Relaxed structures from a DFT study of these cases:
- an N dangling bond (backed by three Ga) with added H near the interface of Al2SiO5 on GaN(0001)
- an N dangling bond (backed by three Ga) near the interface of Al2SiO5 on GaN(0001)

They can include metastable forms and reference structures, such as a clean host or a free molecule. Learned potentials proposed many of the starting structures, and made any amorphous part.

A periodic cell (Al30Ga75H3N75O76Si15, charge +1), relaxed in HSE06:
274
Lattice="11.4785 0 0 -0.4415 11.47 0 0.5053 -0.5656 23.5528" pbc="T T T"
N 3.57 0.93 0.034
N 0.453 1.668 0.066
N 2.685 3.97 0.092
N 8.067 5.564 0.082
N 10.274 7.863 0.081
N 7.224 8.607 0.057
N 0.974 10.148 0.058
Ga 8.411 0.764 0.429
N 9.331 10.902 0.361
Ga 5.363 1.505 0.493
Ga 7.558 3.746 0.536
Ga 3.627 7.54 0.531
Ga 10.677 3.014 0.638
Ga 4.497 4.52 0.58
Ga 1.412 5.306 0.631
Ga 9.866 6.011 0.616
Ga 6.68 6.824 0.625
Ga 5.835 9.836 0.556
Ga 2.809 10.561 0.592
Ga 2.233 2.201 0.689
Ga 0.58 8.339 0.667
Ga 8.915 9.068 0.739
Ga -0.328 11.398 0.744
N 8.483 0.678 2.471
N 5.4 1.441 2.475
N 7.6 3.733 2.509
N 3.615 7.558 2.533
N 5.844 9.871 2.527
N 2.296 2.193 2.614
N 10.695 2.981 2.588
N 4.51 4.493 2.552
N 1.428 5.294 2.584
N 9.825 6.035 2.573
N 6.717 6.801 2.584
N 0.561 8.332 2.6
N 2.76 10.615 2.556
N 8.939 9.085 2.675
N -0.333 11.381 2.675
Ga 6.7 0.17 3.158
Ga 3.643 0.921 3.197
Ga 8.925 2.483 3.165
Ga 5.834 3.226 3.159
Ga 2.753 3.998 3.195
Ga 11.148 4.769 3.214
Ga 8.045 5.522 3.181
Ga 4.94 6.281 3.171
Ga 1.887 7.058 3.236
Ga 10.281 7.802 3.243
Ga 7.138 8.578 3.211
Ga 4.074 9.331 3.176
Ga 1.017 10.107 3.25
Ga 9.361 10.886 3.233
Ga 0.538 1.715 3.259
N 6.73 0.175 5.118
N 8.929 2.453 5.119
N 5.838 3.225 5.116
N 8.052 5.517 5.138
N 4.949 6.285 5.13
N 4.077 9.346 5.139
N 3.637 0.925 5.152
N 0.544 1.692 5.199
N 2.747 3.984 5.152
N 11.147 4.754 5.158
N 1.873 7.057 5.18
N 10.272 7.823 5.186
N 7.16 8.585 5.16
N 0.995 10.115 5.193
N 9.37 10.883 5.174
Ga 11.582 -0.094 5.835
Ga 8.487 0.686 5.794
Ga 5.394 1.454 5.773
Ga 2.32 2.206 5.815
Ga 10.692 2.974 5.788
Ga 7.597 3.732 5.762
Ga 4.513 4.505 5.771
Ga 1.437 5.266 5.796
Ga 9.82 6.028 5.779
Ga 6.709 6.788 5.769
Ga 3.647 7.561 5.797
Ga 0.562 8.334 5.833
Ga 8.928 9.091 5.8
Ga 5.831 9.86 5.786
Ga 2.764 10.614 5.824
N 8.501 0.682 7.737
N 5.388 1.455 7.717
N 10.7 2.97 7.733
N 7.606 3.725 7.711
N 4.508 4.504 7.72
N 1.44 5.268 7.739
N 9.835 6.032 7.718
N 6.709 6.791 7.715
N 3.65 7.557 7.739
N 8.934 9.088 7.748
N 5.832 9.864 7.736
N 11.572 -0.101 7.793
N 2.311 2.198 7.778
N 0.571 8.351 7.782
N 2.753 10.609 7.783
Ga 6.72 0.191 8.344
Ga 8.055 5.526 8.306
Ga 3.647 0.916 8.41
Ga 0.529 1.693 8.394
Ga 8.941 2.469 8.375
Ga 5.827 3.241 8.361
Ga 2.758 3.999 8.393
Ga 11.158 4.754 8.358
Ga 4.947 6.273 8.401
Ga 1.893 7.05 8.39
Ga 10.277 7.817 8.363
Ga 7.157 8.573 8.359
Ga 4.072 9.32 8.428
Ga 9.354 10.864 8.424
Ga 0.995 10.133 8.475
N 8.077 5.539 10.227
N 6.714 0.221 10.263
N 8.953 2.486 10.33
N 5.819 3.259 10.304
N 11.171 4.749 10.303
N 1.897 7.047 10.318
N 10.309 7.806 10.299
N 7.145 8.562 10.296
N 3.644 0.91 10.375
N 0.508 1.689 10.352
N 2.743 4 10.358
N 4.942 6.251 10.355
N 4.073 9.291 10.376
N 9.313 10.855 10.397
N 0.981 10.166 10.481
Ga 5.408 1.462 10.939
Ga 2.292 2.199 10.885
Ga 7.601 3.787 10.854
Ga 9.834 6.03 10.851
Ga 6.722 6.769 10.885
Ga 0.586 8.317 10.943
Ga 5.846 9.879 10.897
Ga 11.49 -0.066 11.046
Ga 8.441 0.711 10.961
Ga 10.705 3.001 10.978
Ga 4.502 4.5 11.045
Ga 1.434 5.294 10.962
Ga 8.912 9.017 10.989
Ga 3.639 7.513 11.109
Ga 2.818 10.587 11.112
H 9.032 8.663 12.478
O 6.018 10.344 12.603
O 2.237 2.084 12.743
O 7.577 3.823 12.699
O 9.794 5.665 12.691
O 6.852 6.4 12.668
O 0.958 8.182 12.748
O 8.349 1.081 12.826
O 5.46 1.819 12.795
O 11.088 0.377 12.893
O 11.11 3.156 12.877
O 4.159 4.154 12.913
O 1.179 5.451 12.858
O 3.559 7.061 12.881
O 3.298 10.447 12.878
Al 7.116 2.258 13.416
Al 0.619 1.776 13.514
Al 11.135 4.829 13.492
Al 8.198 5.425 13.502
Al 3.868 2.236 13.6
Al 2.154 6.642 13.789
Al 9.508 0.182 13.878
O 8.149 10.086 14.002
Si 6.462 10.072 14.089
Si 0.555 8.813 14.179
Al 6.361 7.037 14.271
Si 4.281 4.759 14.444
O 1.341 10.192 14.445
Si 2.871 10.796 14.375
O 10.497 8.875 14.466
O 3.458 0.894 14.643
O 8.133 7.032 14.605
O 5.952 8.643 14.607
O 5.562 5.597 14.829
Al 8.84 8.627 14.847
O 8.774 4.479 14.87
O 7.127 2.401 15.087
O 4.099 3.246 15.131
O 2.954 5.502 15.099
O 1.159 7.532 15.069
O 6.491 -0.292 15.157
O 0.784 1.724 15.185
O 11.196 5.254 15.266
O 9.723 0.755 15.454
O 3.563 10.284 15.832
Si 9.77 4.766 16.032
Al 0.105 6.764 16.427
O 8.615 9.221 16.418
Al 5.62 -0.381 16.638
Al 1.089 0.86 16.583
Si 6.694 2.441 16.581
Al 3.67 2.394 16.74
O 5.334 1.516 16.84
O 10.103 3.386 16.87
O 0.784 10.61 16.883
Al 9.504 1.351 17.003
O 1.751 3.519 16.981
Al 2.766 5.035 16.962
O 9.697 6.123 16.954
O 6.607 3.888 17.232
O 2.715 0.997 17.302
O 1.466 6.189 17.416
O 11.174 8.172 17.378
Al 2.666 10.648 17.378
O 7.8 1.624 17.541
Al 11.7 3.257 17.717
O 4.007 3.885 17.738
O 3.892 6.617 17.704
O 6.706 6.787 17.753
Si 8.149 9.701 17.829
O 6.539 10.132 17.762
O 11.303 1.4 17.883
Si 0.407 9.439 17.959
O 9.377 -0.284 18.223
Al 8.431 6.747 18.223
O 2.035 9.062 18.18
O 4.22 10.803 18.201
Al 2.41 7.33 18.444
Si 5.314 6.902 18.535
Al 5.553 4.087 18.595
O 8.446 8.452 18.827
O 11.312 4.109 19.183
Al 5.442 10.062 19.209
O 11.26 10.201 19.202
Al 10.755 0.144 19.25
O 8.831 5.332 19.275
O 4.965 8.305 19.299
Al 7.53 1.734 19.39
O 9.145 2.568 19.496
O 6.188 2.822 19.65
O 5.372 5.586 19.56
Si 9.756 4.114 19.673
O 7.096 0.079 19.964
O 2.063 6.976 20.052
O 10.68 0.917 20.892
O 5.34 10.03 21.077
O 1.744 -0.358 21.32
O 1.405 2.577 21.331
O 10.116 3.845 21.304
O 2.311 4.736 21.32
O 9.383 7.301 21.324
O 7.642 1.966 21.356
O 4.596 2.625 21.424
O 6.348 7.499 21.368
O 2.911 9.044 21.397
O 8.031 9.865 21.378
Al 9.424 2.164 21.499
Si 6.226 2.938 21.507
O 6.682 4.48 21.514
Al 5.655 5.878 21.503
O 0.301 6.053 21.502
Si 2.395 6.368 21.497
O 4.036 6.683 21.515
Al 4.598 8.438 21.518
O 0.219 8.666 21.47
Si 6.742 10.807 21.471
Al 0.455 4.246 21.576
Al 7.928 8.147 21.7
Al 0.813 0.997 21.757
Al 3.037 3.216 21.797
Si 1.503 9.606 21.827
Si 10.868 7.337 21.871
H 4.023 0.365 22.569
H 8.537 5.014 22.616
N 7.153 -0.337 23.253
N 9.458 1.953 23.413
N 6.303 2.696 23.424
N 2.305 6.533 23.382
N 11.684 4.183 23.523
N 5.463 5.719 23.537
N 4.618 8.745 23.499
